Relaxed surfaces of Nb3Mn20C6 (Fm-3m)

Miller indices refer to the conventional cell with roughly a = 10.9 Å. A slab's termination, or an adsorbate's site, needn't be the most stable one. Unless it was free, the lattice is the bulk crystal's, which may come from another functional.

A (111) slab (12 C, 40 Mn and 6 Nb atoms), relaxed in r2SCAN:
58
Lattice="7.7344 0 0 -3.8672 6.6982 0 0 0 25.8745" pbc="T T F"
Mn 0 2.599 7.357
Mn -1.616 5.399 7.357
Mn 1.616 5.399 7.357
Mn 2.38 1.374 7.479
Mn 5.355 1.374 7.479
Mn 3.867 3.95 7.479
C -1.802 3.425 8.191
C 1.802 3.425 8.191
C 0 6.546 8.191
Nb 0 0 8.336
Mn 0 4.465 8.884
Nb 3.867 2.233 9.503
Mn -1.233 2.218 9.844
Mn 1.233 2.218 9.844
Mn -2.563 4.522 9.844
Mn 2.563 4.522 9.844
Mn -1.33 6.657 9.844
Mn 1.33 6.657 9.844
Mn 0 0 10.859
Nb 0 4.465 11.353
C 1.637 0.945 11.592
C 6.097 0.945 11.592
C 3.867 4.808 11.592
Mn 3.867 0.702 11.958
Mn 2.542 2.998 11.958
Mn 5.193 2.998 11.958
Mn 0 2.027 12.213
Mn -2.112 5.685 12.213
Mn 2.112 5.685 12.213
Mn 1.755 1.013 13.662
Mn 5.979 1.013 13.662
Mn 3.867 4.672 13.662
Mn -1.325 3.7 13.916
Mn 1.325 3.7 13.916
Mn 0 5.996 13.916
C 0 1.89 14.282
C -2.23 5.753 14.282
C 2.23 5.753 14.282
Nb 3.867 2.233 14.521
Mn 0 0 15.015
Mn 2.537 0.042 16.03
Mn 5.197 0.042 16.03
Mn 1.305 2.177 16.03
Mn 6.43 2.177 16.03
Mn 2.634 4.48 16.03
Mn 5.1 4.48 16.03
Nb 0 4.465 16.371
Mn 3.867 2.233 16.991
Nb 0 0 17.538
C 3.867 0.152 17.683
C 2.065 3.273 17.683
C 5.669 3.273 17.683
Mn 0 2.748 18.395
Mn -1.487 5.324 18.395
Mn 1.487 5.324 18.395
Mn 2.251 1.3 18.517
Mn 5.484 1.3 18.517
Mn 3.867 4.099 18.517
